Relaxed structures: P42/mbc PdSe(001) on P-4m2 InGaP2(100) [zincblende (110)]

1 cell of PdSe(001) on 6 of InGaP2(100), with [010] along [001]; the film is strained by +2.6% and −2.0% in the plane and −0.1% along its normal. The learned potential PET-MAD placed the film on the substrate, for up to three pairs of terminations. DFT then relaxed up to 6 Å on each side of the interface, with the rest of the substrate held and the rest of the film rigid, and the same atoms of each slab alone.

The interface (36 Ga, 36 In, 72 P, 84 Pd and 84 Se atoms), relaxed in r2SCAN+rVV10:
312
Lattice="0 11.4185 0 -11.954 0 0 0 0 60.48" pbc="T T F"
P -7.974 1.449 6.605
P -3.989 1.449 6.605
P -0.005 1.449 6.605
P -7.974 7.159 6.605
P -3.989 7.159 6.605
P -0.005 7.159 6.605
Ga -9.965 2.497 7.3
Ga -5.981 2.497 7.3
Ga -1.996 2.497 7.3
Ga -9.965 8.206 7.3
Ga -5.981 8.206 7.3
Ga -1.996 8.206 7.3
In -11.952 0.016 8.742
In -7.968 0.016 8.742
In -3.983 0.016 8.742
In -11.952 5.725 8.742
In -7.968 5.725 8.742
In -3.983 5.725 8.742
P -9.962 4.179 8.917
P -5.977 4.179 8.917
P -1.992 4.179 8.917
P -9.962 9.888 8.917
P -5.977 9.888 8.917
P -1.992 9.888 8.917
P -11.952 1.523 10.826
P -7.968 1.523 10.826
P -3.983 1.523 10.826
P -11.952 7.232 10.826
P -7.968 7.232 10.826
P -3.983 7.232 10.826
Ga -9.959 2.837 10.891
Ga -5.975 2.837 10.891
Ga -1.99 2.837 10.891
Ga -9.959 8.547 10.891
Ga -5.975 8.547 10.891
Ga -1.99 8.547 10.891
In -7.969 0 12.849
In -3.985 0 12.849
In 0 0 12.849
P -9.962 4.161 12.849
P -5.977 4.161 12.849
P -1.992 4.161 12.849
In -7.969 5.709 12.849
In -3.985 5.709 12.849
In 0 5.709 12.849
P -9.962 9.87 12.849
P -5.977 9.87 12.849
P -1.992 9.87 12.849
P -7.969 1.548 14.841
P -3.985 1.548 14.841
P 0 1.548 14.841
Ga -9.962 2.855 14.841
Ga -5.977 2.855 14.841
Ga -1.992 2.855 14.841
P -7.969 7.257 14.841
P -3.985 7.257 14.841
P 0 7.257 14.841
Ga -9.962 8.564 14.841
Ga -5.977 8.564 14.841
Ga -1.992 8.564 14.841
In -7.969 0 16.834
In -3.985 0 16.834
In 0 0 16.834
P -9.962 4.161 16.834
P -5.977 4.161 16.834
P -1.992 4.161 16.834
In -7.969 5.709 16.834
In -3.985 5.709 16.834
In 0 5.709 16.834
P -9.962 9.87 16.834
P -5.977 9.87 16.834
P -1.992 9.87 16.834
P -7.969 1.548 18.826
P -3.985 1.548 18.826
P 0 1.548 18.826
Ga -9.962 2.855 18.826
Ga -5.977 2.855 18.826
Ga -1.992 2.855 18.826
P -7.969 7.257 18.826
P -3.985 7.257 18.826
P 0 7.257 18.826
Ga -9.962 8.564 18.826
Ga -5.977 8.564 18.826
Ga -1.992 8.564 18.826
In -7.969 0 20.818
In -3.985 0 20.818
In 0 0 20.818
P -9.962 4.161 20.818
P -5.977 4.161 20.818
P -1.992 4.161 20.818
In -7.969 5.709 20.818
In -3.985 5.709 20.818
In 0 5.709 20.818
P -9.962 9.87 20.818
P -5.977 9.87 20.818
P -1.992 9.87 20.818
P -7.969 1.548 22.811
P -3.985 1.548 22.811
P 0 1.548 22.811
Ga -9.962 2.855 22.811
Ga -5.977 2.855 22.811
Ga -1.992 2.855 22.811
P -7.969 7.257 22.811
P -3.985 7.257 22.811
P 0 7.257 22.811
Ga -9.962 8.564 22.811
Ga -5.977 8.564 22.811
Ga -1.992 8.564 22.811
P -6.019 4.212 24.737
P -5.956 9.903 24.736
P -9.995 9.951 24.707
In -7.961 0.014 24.833
P -9.965 4.153 24.781
P -1.989 4.163 24.843
In -8.01 5.739 24.845
In -0.013 5.713 24.812
P -1.968 9.855 24.773
In -3.936 11.409 24.806
In -0.036 0.088 24.894
In -3.986 5.72 24.862
Ga -6.03 2.851 26.635
Ga -9.991 8.621 26.614
P -3.961 1.707 26.675
Ga -5.92 8.636 26.707
Ga -9.842 2.857 26.759
P -0.029 7.276 26.795
P -7.951 7.363 26.793
Ga -2.048 8.573 26.78
P -7.945 1.421 26.936
Ga -1.933 2.917 26.895
P -4.018 7.219 26.923
P -11.893 1.605 26.977
P -2.259 10.289 28.346
P -10.054 9.649 28.701
P -5.85 9.756 28.73
In -4.454 0.497 28.772
P -5.922 3.826 28.762
P -9.798 4.056 28.758
In -11.765 5.744 28.85
P -2.039 4.404 28.922
In -0.019 11.308 28.92
In -7.996 11.148 28.989
In -4.281 5.8 29.088
In -8.599 6.44 29.055
Pd -3.723 9.636 30.008
Pd -7.816 3.985 30.06
Pd -10.636 7.841 30.108
Pd -5.822 2.187 30.423
Se -2.005 3.453 31.08
Se -11.357 1.246 31.272
Pd -1.833 0.988 31.424
Se -1.703 9.946 31.425
Se -7.598 0.585 31.527
Pd -11.574 3.706 31.552
Pd -5.278 6.689 31.636
Se -2.854 6.785 31.637
Se -7.744 7.107 31.569
Se -11.747 6.21 31.669
Se -5.307 9.111 31.772
Se -4.193 0.998 31.872
Se -6.049 4.385 31.94
Pd -7.693 9.537 31.887
Se -9.248 3.762 32.006
Se -10.115 9.496 31.952
Pd -2.435 4.946 33.145
Pd -2.286 8.568 33.342
Pd -10.859 11.301 33.317
Pd -8.425 1.965 33.421
Pd -4.92 2.812 33.386
Pd -8.454 5.556 33.404
Pd -10.815 7.686 33.456
Pd -4.746 10.636 33.485
Se -2.784 6.713 34.883
Se -4.367 1.076 35.042
Se -1.804 3.503 35.049
Se -10.36 9.521 34.989
Se -11.451 1.34 35.147
Se -8.845 3.743 35.055
Pd -1.924 1.066 35.21
Pd -11.314 3.756 35.204
Pd -5.249 6.738 35.153
Se -7.702 7.023 35.168
Se -5.454 9.161 35.211
Pd -7.891 9.46 35.155
Se -7.882 0.473 35.311
Se -5.278 4.311 35.335
Se -11.274 6.184 35.338
Se -1.901 10.028 35.305
Pd -9.786 0.779 36.871
Pd -6.029 0.934 36.872
Pd -7.141 3.855 36.872
Pd -3.384 4.011 36.872
Pd -9.361 6.489 36.872
Pd -1.164 6.644 36.872
Pd -0.052 9.566 36.872
Pd -3.809 9.72 36.872
Se -7.887 0.42 38.427
Se -5.282 4.37 38.427
Se -11.259 6.13 38.427
Se -1.91 10.079 38.427
Pd -1.94 1.093 38.595
Se -11.432 1.272 38.601
Se -1.739 3.519 38.602
Pd -11.231 3.698 38.594
Pd -5.253 6.802 38.594
Se -7.715 6.981 38.601
Se -5.455 9.228 38.602
Pd -7.917 9.407 38.595
Se -4.415 1.127 38.776
Se -8.756 3.663 38.775
Se -2.779 6.836 38.775
Se -10.391 9.373 38.775
Pd -8.171 1.899 40.38
Pd -4.999 2.893 40.38
Pd -2.324 5.034 40.38
Pd -8.302 5.466 40.38
Pd -10.977 7.608 40.38
Pd -2.193 8.601 40.38
Pd -4.869 10.742 40.38
Pd -10.846 11.176 40.38
Se -4.414 1.128 41.985
Se -8.756 3.663 41.985
Se -2.779 6.836 41.985
Se -10.391 9.373 41.984
Pd -1.94 1.093 42.165
Se -11.432 1.272 42.158
Se -1.738 3.518 42.158
Pd -11.231 3.698 42.166
Pd -5.254 6.802 42.166
Se -7.716 6.981 42.158
Se -5.455 9.228 42.158
Pd -7.917 9.407 42.165
Se -7.888 0.42 42.332
Se -5.283 4.37 42.333
Se -11.259 6.13 42.332
Se -1.911 10.079 42.332
Pd -9.786 0.779 43.887
Pd -6.029 0.934 43.887
Pd -7.141 3.855 43.888
Pd -3.384 4.011 43.887
Pd -9.361 6.489 43.888
Pd -1.164 6.644 43.888
Pd -0.052 9.566 43.887
Pd -3.809 9.72 43.888
Se -7.887 0.42 45.443
Se -5.282 4.37 45.443
Se -11.259 6.13 45.443
Se -1.91 10.079 45.443
Pd -1.94 1.093 45.611
Se -11.432 1.272 45.617
Se -1.739 3.519 45.617
Pd -11.231 3.698 45.609
Pd -5.253 6.802 45.61
Se -7.715 6.981 45.617
Se -5.455 9.228 45.617
Pd -7.917 9.407 45.61
Se -4.415 1.127 45.791
Se -8.756 3.663 45.791
Se -2.779 6.836 45.791
Se -10.391 9.373 45.791
Pd -8.171 1.899 47.396
Pd -4.999 2.893 47.396
Pd -2.324 5.034 47.396
Pd -8.302 5.466 47.396
Pd -10.977 7.608 47.396
Pd -2.193 8.601 47.395
Pd -4.869 10.742 47.396
Pd -10.846 11.176 47.395
Se -2.835 6.835 48.943
Se -10.34 9.376 48.946
Se -4.41 1.128 48.987
Se -8.761 3.663 48.982
Pd -1.948 1.1 49.192
Se -11.436 1.255 49.219
Se -1.734 3.534 49.215
Pd -11.225 3.686 49.192
Pd -5.272 6.786 49.206
Se -7.734 6.98 49.18
Se -5.441 9.226 49.169
Pd -7.904 9.42 49.213
Se -11.278 6.128 49.295
Se -1.893 10.079 49.295
Se -7.916 0.445 49.382
Se -5.25 4.347 49.381
Pd -1.273 6.608 50.782
Pd -11.904 9.583 50.784
Pd -6.015 0.945 50.878
Pd -7.151 3.822 50.868
Pd -9.399 6.51 50.88
Pd -3.778 9.68 50.87
Pd -9.808 0.82 51.01
Pd -3.357 3.974 51.008
Se -11.4 6.07 52.34
Pd -5.261 6.674 52.428
Pd -7.926 9.493 52.409
Se -1.782 10.071 52.351
Se -7.814 0.5 52.506
Pd -1.97 1.106 52.508
Pd -11.205 3.617 52.487
Se -5.352 4.243 52.507
Se -7.702 7.032 52.638
Se -5.482 9.133 52.609
Se -8.715 3.381 52.726
Se -2.841 6.5 52.679
Se -10.34 9.661 52.685
Se -11.447 1.222 52.843
Se -4.455 1.344 52.753
Se -1.726 3.503 52.831
Pd -9.348 5.532 53.524
Pd -3.831 10.601 53.537
Pd -11.226 7.805 53.901
Pd -1.94 8.334 53.916

The strained slab of P42/mbc PdSe(001) alone (84 Pd and 84 Se atoms), relaxed in r2SCAN+rVV10:
168
Lattice="0 11.4185 0 -11.954 0 0 0 0 36" pbc="T T F"
Pd -6.899 5.428 6.565
Pd -3.069 10.906 6.553
Se -4.677 4.4 6.726
Se -4.891 9.308 6.656
Se -10.995 1.315 6.822
Se -7.945 0.605 6.867
Pd -6.509 2.576 6.88
Se -11.166 6.173 7.004
Pd -4.536 6.829 6.987
Pd -8.96 7.251 7.029
Se -1.46 3.283 7.142
Se -4.539 1.229 7.213
Pd -11.034 3.731 7.209
Se -2.089 6.77 7.211
Se -9.881 9.504 7.177
Se -8.619 3.84 7.331
Pd -7.401 9.678 7.282
Se -1.051 9.918 7.277
Pd -1.196 0.915 7.827
Se -6.717 7.366 7.963
Pd -4.977 10.76 8.748
Pd -2.189 4.903 8.838
Pd -10.595 11.281 8.817
Pd -8.351 1.89 8.92
Pd -4.569 3.053 8.875
Pd -10.953 7.719 8.911
Pd -8.265 5.514 9.034
Pd -1.897 8.462 8.988
Se -4.446 1.103 10.434
Se -2.774 6.719 10.465
Se -10.357 9.462 10.517
Pd -1.962 1.019 10.63
Se -11.436 1.29 10.626
Se -8.819 3.681 10.565
Se -5.416 9.253 10.617
Se -1.782 3.449 10.694
Pd -11.284 3.738 10.668
Pd -7.886 9.434 10.744
Se -5.275 4.383 10.849
Se -11.295 6.194 10.841
Pd -5.209 6.808 10.799
Se -7.688 7.012 10.842
Se -7.917 0.438 10.863
Se -1.932 10.02 10.869
Pd -9.818 0.784 12.407
Pd -6.061 0.939 12.408
Pd -7.173 3.859 12.408
Pd -3.415 4.016 12.408
Pd -9.392 6.494 12.408
Pd -1.195 6.649 12.408
Pd -0.083 9.57 12.408
Pd -3.841 9.725 12.408
Se -7.919 0.425 13.963
Se -5.314 4.375 13.963
Se -11.291 6.134 13.963
Se -1.942 10.084 13.963
Pd -1.972 1.097 14.131
Se -11.464 1.277 14.137
Se -1.77 3.523 14.138
Pd -11.262 3.702 14.13
Pd -5.285 6.806 14.13
Se -7.747 6.986 14.137
Se -5.486 9.232 14.138
Pd -7.948 9.411 14.131
Se -4.446 1.132 14.311
Se -8.788 3.668 14.311
Se -2.81 6.84 14.311
Se -10.423 9.377 14.311
Pd -8.203 1.903 15.916
Pd -5.031 2.897 15.916
Pd -2.355 5.038 15.916
Pd -8.333 5.471 15.916
Pd -11.009 7.612 15.916
Pd -2.224 8.605 15.915
Pd -4.9 10.747 15.916
Pd -10.878 11.181 15.915
Se -4.446 1.132 17.52
Se -8.788 3.668 17.521
Se -2.811 6.841 17.521
Se -10.422 9.378 17.52
Pd -1.972 1.097 17.701
Se -11.464 1.277 17.694
Se -1.77 3.523 17.694
Pd -11.262 3.702 17.702
Pd -5.286 6.806 17.702
Se -7.747 6.986 17.694
Se -5.487 9.232 17.694
Pd -7.948 9.411 17.701
Se -7.919 0.424 17.868
Se -5.314 4.375 17.869
Se -11.291 6.134 17.868
Se -1.942 10.084 17.868
Pd -9.818 0.784 19.423
Pd -6.061 0.939 19.423
Pd -7.173 3.859 19.424
Pd -3.415 4.016 19.423
Pd -9.392 6.494 19.424
Pd -1.195 6.649 19.423
Pd -0.083 9.57 19.423
Pd -3.841 9.725 19.424
Se -7.919 0.425 20.979
Se -5.314 4.375 20.979
Se -11.291 6.134 20.979
Se -1.942 10.084 20.979
Pd -1.972 1.097 21.146
Pd -11.262 3.702 21.145
Pd -5.285 6.806 21.146
Pd -7.948 9.411 21.146
Se -11.464 1.277 21.152
Se -1.77 3.523 21.153
Se -7.747 6.986 21.153
Se -5.486 9.232 21.153
Se -4.446 1.132 21.327
Se -8.788 3.668 21.327
Se -2.81 6.84 21.327
Se -10.423 9.377 21.327
Pd -8.203 1.903 22.932
Pd -5.031 2.897 22.932
Pd -2.355 5.038 22.932
Pd -8.333 5.471 22.931
Pd -11.009 7.612 22.931
Pd -2.224 8.605 22.931
Pd -4.9 10.747 22.932
Pd -10.878 11.181 22.931
Se -4.442 1.132 24.523
Se -8.793 3.668 24.518
Se -2.866 6.84 24.479
Se -10.372 9.38 24.482
Pd -1.98 1.104 24.728
Pd -11.256 3.69 24.728
Pd -5.304 6.791 24.742
Se -7.765 6.984 24.716
Se -5.472 9.231 24.705
Pd -7.935 9.425 24.749
Se -11.467 1.259 24.754
Se -1.766 3.538 24.751
Se -11.31 6.132 24.831
Se -1.925 10.083 24.831
Se -7.947 0.449 24.917
Se -5.281 4.351 24.917
Pd -1.305 6.613 26.317
Pd -11.936 9.587 26.32
Pd -6.046 0.95 26.414
Pd -7.183 3.827 26.404
Pd -9.431 6.514 26.416
Pd -3.81 9.685 26.406
Pd -9.84 0.824 26.546
Pd -3.388 3.978 26.544
Se -11.432 6.074 27.876
Pd -7.957 9.497 27.945
Se -1.813 10.075 27.887
Se -7.846 0.505 28.042
Pd -2.001 1.11 28.044
Pd -11.237 3.621 28.023
Se -5.383 4.248 28.043
Pd -5.293 6.678 27.964
Se -5.513 9.137 28.145
Se -2.873 6.505 28.214
Se -7.733 7.036 28.174
Se -10.371 9.666 28.221
Se -4.487 1.348 28.289
Se -8.746 3.385 28.261
Se -11.479 1.227 28.379
Se -1.758 3.508 28.367
Pd -9.379 5.537 29.06
Pd -3.863 10.605 29.073
Pd -11.257 7.809 29.437
Pd -1.972 8.338 29.452

The interface (36 Ga, 36 In, 72 P, 84 Pd and 84 Se atoms), relaxed in r2SCAN+rVV10:
312
Lattice="0 11.4185 0 -11.954 0 0 0 0 60.48" pbc="T T F"
P -9.967 3.951 6.641
P -5.983 3.951 6.641
P -1.998 3.951 6.641
P -9.967 9.66 6.641
P -5.983 9.66 6.641
P -1.998 9.66 6.641
In -7.976 5.305 7.207
In -3.991 5.305 7.207
In -0.006 5.305 7.207
In -7.976 11.014 7.207
In -3.991 11.014 7.207
In -0.006 11.014 7.207
P -7.969 1.534 8.78
P -3.984 1.534 8.78
P 0.001 1.534 8.78
Ga -9.96 2.845 8.751
Ga -5.975 2.845 8.751
Ga -1.99 2.845 8.751
P -7.969 7.243 8.78
P -3.984 7.243 8.78
P 0.001 7.243 8.78
Ga -9.96 8.554 8.751
Ga -5.975 8.554 8.751
Ga -1.99 8.554 8.751
P -9.962 4.134 10.78
P -5.978 4.134 10.78
P -1.993 4.134 10.78
In -7.968 5.697 10.812
In -3.984 5.697 10.812
In 0.001 5.697 10.812
P -9.962 9.843 10.78
P -5.978 9.843 10.78
P -1.993 9.843 10.78
In -7.968 11.406 10.812
In -3.984 11.406 10.812
In 0.001 11.406 10.812
P -7.969 1.548 12.781
P -3.985 1.548 12.781
P 0 1.548 12.781
Ga -9.962 2.855 12.781
Ga -5.977 2.855 12.781
Ga -1.992 2.855 12.781
P -7.969 7.257 12.781
P -3.985 7.257 12.781
P 0 7.257 12.781
Ga -9.962 8.564 12.781
Ga -5.977 8.564 12.781
Ga -1.992 8.564 12.781
In -7.969 0 14.774
In -3.985 0 14.774
In 0 0 14.774
P -9.962 4.161 14.774
P -5.977 4.161 14.774
P -1.992 4.161 14.774
In -7.969 5.709 14.774
In -3.985 5.709 14.774
In 0 5.709 14.774
P -9.962 9.87 14.774
P -5.977 9.87 14.774
P -1.992 9.87 14.774
P -7.969 1.548 16.766
P -3.985 1.548 16.766
P 0 1.548 16.766
Ga -9.962 2.855 16.766
Ga -5.977 2.855 16.766
Ga -1.992 2.855 16.766
P -7.969 7.257 16.766
P -3.985 7.257 16.766
P 0 7.257 16.766
Ga -9.962 8.564 16.766
Ga -5.977 8.564 16.766
Ga -1.992 8.564 16.766
In -7.969 0 18.758
In -3.985 0 18.758
In 0 0 18.758
P -9.962 4.161 18.758
P -5.977 4.161 18.758
P -1.992 4.161 18.758
In -7.969 5.709 18.758
In -3.985 5.709 18.758
In 0 5.709 18.758
P -9.962 9.87 18.758
P -5.977 9.87 18.758
P -1.992 9.87 18.758
P -7.969 1.548 20.751
P -3.985 1.548 20.751
P 0 1.548 20.751
Ga -9.962 2.855 20.751
Ga -5.977 2.855 20.751
Ga -1.992 2.855 20.751
P -7.969 7.257 20.751
P -3.985 7.257 20.751
P 0 7.257 20.751
Ga -9.962 8.564 20.751
Ga -5.977 8.564 20.751
Ga -1.992 8.564 20.751
In -7.969 0 22.743
In -3.985 0 22.743
In 0 0 22.743
P -9.962 4.161 22.743
P -5.977 4.161 22.743
P -1.992 4.161 22.743
In -7.969 5.709 22.743
In -3.985 5.709 22.743
In 0 5.709 22.743
P -9.962 9.87 22.743
P -5.977 9.87 22.743
P -1.992 9.87 22.743
P -3.955 1.661 24.636
Ga -6.017 2.845 24.708
Ga -1.916 2.884 24.71
P -4.013 7.24 24.723
Ga -6.013 8.523 24.655
Ga -1.988 8.492 24.671
P -11.944 1.492 24.791
P -8.016 1.549 24.792
Ga -10.003 2.872 24.789
P -11.913 7.228 24.823
P -7.987 7.187 24.788
Ga -9.935 8.564 24.769
P -5.959 10.107 26.433
In -3.867 0.075 26.531
P -1.928 4.321 26.607
P -2.035 9.791 26.608
P -5.984 4.072 26.718
In -4.035 5.671 26.719
In -8.04 0.027 26.844
In -8.003 5.601 26.829
P -9.924 9.789 26.849
In -0.017 11.296 26.804
P -10.017 4.056 26.926
In -11.874 5.811 26.985
Ga -5.905 8.435 27.941
Ga -1.966 2.831 28.367
Ga -2.284 8.583 28.638
P -3.775 1.299 28.698
Ga -5.837 2.698 28.661
P -7.683 7.239 28.719
P -4.164 7.194 28.725
P -0.262 1.334 28.821
P -7.916 1.547 28.944
Ga -10.169 2.605 28.918
Ga -9.693 8.51 28.923
P -11.706 7.329 29.136
Pd -3.852 3.252 29.991
Pd -0.533 9.385 29.974
Pd -2.153 0.527 30.221
Pd -5.987 6.508 30.164
Se -10.197 9.688 31.125
Se -7.766 0.928 31.222
Se -1.701 3.932 31.179
Se -10.105 3.14 31.352
Se -7.941 5.754 31.493
Se -4.31 11.367 31.457
Pd -10.146 0.694 31.55
Se -11.411 6.472 31.555
Pd -7.708 3.349 31.696
Se -6.807 8.953 31.748
Pd -1.853 6.321 31.755
Se -5.326 3.316 31.931
Se -4.262 6.544 31.886
Se -1.998 8.761 31.863
Se -0.589 0.599 32.029
Pd -4.392 8.996 31.978
Pd -10.877 4.62 33.129
Pd -10.634 8.199 33.145
Pd -7.302 10.791 33.201
Pd -1.438 2.491 33.294
Pd -4.689 1.459 33.378
Pd -7.487 7.225 33.37
Pd -4.874 5.025 33.558
Pd -1.215 10.284 33.554
Se -11.234 6.431 34.79
Se -6.935 9.038 34.915
Se -0.904 0.797 35.023
Se -7.945 0.888 35.017
Se -10.262 3.169 35.025
Pd -10.392 0.714 35.109
Se -5.34 3.169 35.056
Pd -7.811 3.313 35.126
Pd -1.749 6.385 35.114
Pd -4.462 9.009 35.125
Se -1.819 3.964 35.247
Se -4.206 6.591 35.212
Se -2.021 8.784 35.204
Se -10.38 9.662 35.222
Se -4.417 0.001 35.298
Se -7.809 5.748 35.288
Pd -6.325 0.4 36.826
Pd -2.568 0.555 36.826
Pd -3.68 3.476 36.827
Pd -11.876 3.632 36.826
Pd -5.899 6.11 36.826
Pd -9.656 6.265 36.826
Pd -8.544 9.186 36.826
Pd -0.348 9.341 36.826
Se -4.426 0.041 38.382
Se -1.821 3.991 38.381
Se -7.798 5.75 38.381
Se -10.403 9.7 38.382
Pd -10.433 0.713 38.549
Pd -7.769 3.318 38.548
Pd -1.792 6.422 38.549
Pd -4.455 9.027 38.549
Se -7.971 0.893 38.555
Se -10.231 3.139 38.556
Se -4.254 6.602 38.556
Se -1.993 8.848 38.556
Se -0.953 0.748 38.73
Se -5.295 3.284 38.73
Se -11.271 6.456 38.73
Se -6.93 8.994 38.73
Pd -4.71 1.519 40.334
Pd -1.538 2.513 40.334
Pd -10.816 4.654 40.335
Pd -4.84 5.087 40.334
Pd -7.516 7.229 40.334
Pd -10.685 8.221 40.334
Pd -1.407 10.363 40.334
Pd -7.385 10.797 40.334
Se -0.953 0.749 41.939
Se -5.295 3.284 41.939
Se -11.272 6.457 41.939
Se -6.929 8.994 41.939
Pd -10.433 0.713 42.12
Se -7.971 0.893 42.113
Se -10.231 3.139 42.113
Pd -7.769 3.318 42.121
Pd -1.793 6.423 42.12
Se -4.254 6.602 42.113
Se -1.994 8.848 42.113
Pd -4.455 9.027 42.12
Se -4.426 0.041 42.286
Se -1.821 3.991 42.287
Se -7.798 5.75 42.287
Se -10.403 9.7 42.286
Pd -6.325 0.4 43.842
Pd -2.568 0.555 43.842
Pd -3.68 3.476 43.843
Pd -11.876 3.632 43.842
Pd -5.899 6.11 43.842
Pd -9.656 6.265 43.842
Pd -8.544 9.186 43.842
Pd -0.348 9.341 43.842
Se -4.426 0.041 45.397
Se -1.821 3.991 45.397
Se -7.798 5.75 45.397
Se -10.403 9.7 45.397
Pd -10.433 0.713 45.565
Se -7.971 0.893 45.571
Se -10.231 3.139 45.572
Pd -7.769 3.318 45.564
Pd -1.792 6.422 45.565
Se -4.254 6.602 45.572
Se -1.993 8.848 45.572
Pd -4.455 9.027 45.565
Se -0.953 0.748 45.746
Se -5.295 3.284 45.746
Se -11.271 6.456 45.745
Se -6.93 8.994 45.745
Pd -7.516 7.229 47.35
Pd -10.685 8.221 47.35
Pd -7.385 10.797 47.35
Pd -4.71 1.519 47.35
Pd -1.538 2.513 47.35
Pd -10.816 4.654 47.35
Pd -4.84 5.087 47.35
Pd -1.407 10.363 47.35
Se -0.949 0.748 48.941
Se -5.3 3.284 48.937
Se -11.327 6.456 48.897
Se -6.879 8.996 48.9
Pd -10.441 0.72 49.146
Pd -7.763 3.306 49.147
Se -4.272 6.6 49.135
Se -1.979 8.847 49.123
Se -7.974 0.875 49.173
Se -10.227 3.154 49.17
Se -7.817 5.748 49.249
Pd -1.811 6.407 49.16
Pd -4.442 9.041 49.167
Se -10.386 9.699 49.25
Se -4.454 0.065 49.336
Se -1.788 3.968 49.336
Pd -9.766 6.229 50.736
Pd -8.443 9.204 50.739
Pd -2.553 0.566 50.833
Pd -3.69 3.443 50.823
Pd -5.938 6.13 50.834
Pd -0.317 9.301 50.824
Pd -6.347 0.44 50.965
Pd -11.849 3.594 50.962
Se -7.939 5.69 52.295
Se -10.274 9.691 52.305
Pd -7.744 3.237 52.441
Pd -1.8 6.295 52.382
Pd -4.464 9.113 52.363
Se -4.353 0.121 52.461
Pd -10.462 0.726 52.463
Se -1.89 3.864 52.461
Se -11.334 6.121 52.633
Se -4.24 6.652 52.592
Se -2.02 8.753 52.563
Se -6.878 9.282 52.64
Se -0.994 0.965 52.708
Se -5.253 3.002 52.68
Se -7.986 0.843 52.797
Se -10.219 3.124 52.786
Pd -5.886 5.153 53.479
Pd -0.37 10.222 53.492
Pd -7.764 7.426 53.855
Pd -10.433 7.955 53.87
